Relaxed structures: Al(001) on CaF2(110) (fluorite structure)

The metal film is strained to fit the substrate, and the learned potential PET-MAD placed it. DFT then relaxed the substrate's upper half and the film's two nearest planes, with the rest of the film rigid.

The substrate's slab alone (15 Ca and 30 F atoms), relaxed in r2SCAN+rVV10:
45
Lattice="0 5.4162 0 -11.4894 0 0 0 0 27.9358" pbc="T T F"
F -9.575 1.294 5.5
F -5.745 1.294 5.5
F -1.915 1.294 5.5
F -9.575 4.127 5.501
F -5.745 4.127 5.501
F -1.915 4.127 5.501
Ca -7.66 0.003 5.657
Ca -3.83 0.003 5.657
Ca 0 0.003 5.657
F -7.66 1.362 7.443
F -3.83 1.362 7.443
F 0 1.362 7.443
Ca -9.575 2.71 7.361
Ca -5.745 2.71 7.361
Ca -1.915 2.71 7.361
F -7.66 4.058 7.443
F -3.83 4.058 7.443
F 0 4.058 7.443
Ca -7.66 0 9.341
Ca -3.83 0 9.341
Ca 0 0 9.341
F -9.575 1.354 9.341
F -5.745 1.354 9.341
F -1.915 1.354 9.341
F -9.575 4.062 9.341
F -5.745 4.062 9.341
F -1.915 4.062 9.341
F -7.66 1.36 11.239
F -3.83 1.36 11.239
F 0 1.36 11.239
F -7.66 4.056 11.239
F -3.83 4.056 11.239
F 0 4.056 11.239
Ca -9.575 2.708 11.322
Ca -5.745 2.708 11.322
Ca -1.915 2.708 11.322
Ca -7.66 0.001 13.025
Ca -3.83 0.001 13.025
Ca 0 0.001 13.025
F -9.575 1.293 13.18
F -5.745 1.293 13.18
F -1.915 1.293 13.18
F -9.575 4.126 13.18
F -5.745 4.126 13.18
F -1.915 4.126 13.18

The strained film alone (32 Al atoms), relaxed in r2SCAN+rVV10:
32
Lattice="0 5.4162 0 -11.4894 0 0 0 0 27.9358" pbc="T T F"
Al -10.282 2.096 15.266
Al -7.41 2.096 15.266
Al -4.537 2.096 15.266
Al -1.665 2.096 15.266
Al -10.282 4.804 15.266
Al -7.41 4.804 15.266
Al -4.537 4.804 15.266
Al -1.665 4.804 15.266
Al -8.845 0.743 17.296
Al -5.973 0.743 17.296
Al -3.1 0.743 17.296
Al -0.228 0.743 17.296
Al -8.845 3.451 17.296
Al -5.973 3.451 17.296
Al -3.1 3.451 17.296
Al -0.228 3.451 17.296
Al -10.28 2.096 19.353
Al -7.408 2.096 19.353
Al -4.536 2.096 19.353
Al -1.664 2.096 19.353
Al -10.28 4.804 19.353
Al -7.408 4.804 19.353
Al -4.536 4.804 19.353
Al -1.664 4.804 19.353
Al -8.844 0.742 21.348
Al -5.972 0.742 21.348
Al -3.1 0.742 21.348
Al -0.227 0.742 21.348
Al -8.844 3.45 21.348
Al -5.972 3.45 21.348
Al -3.1 3.45 21.348
Al -0.227 3.45 21.348
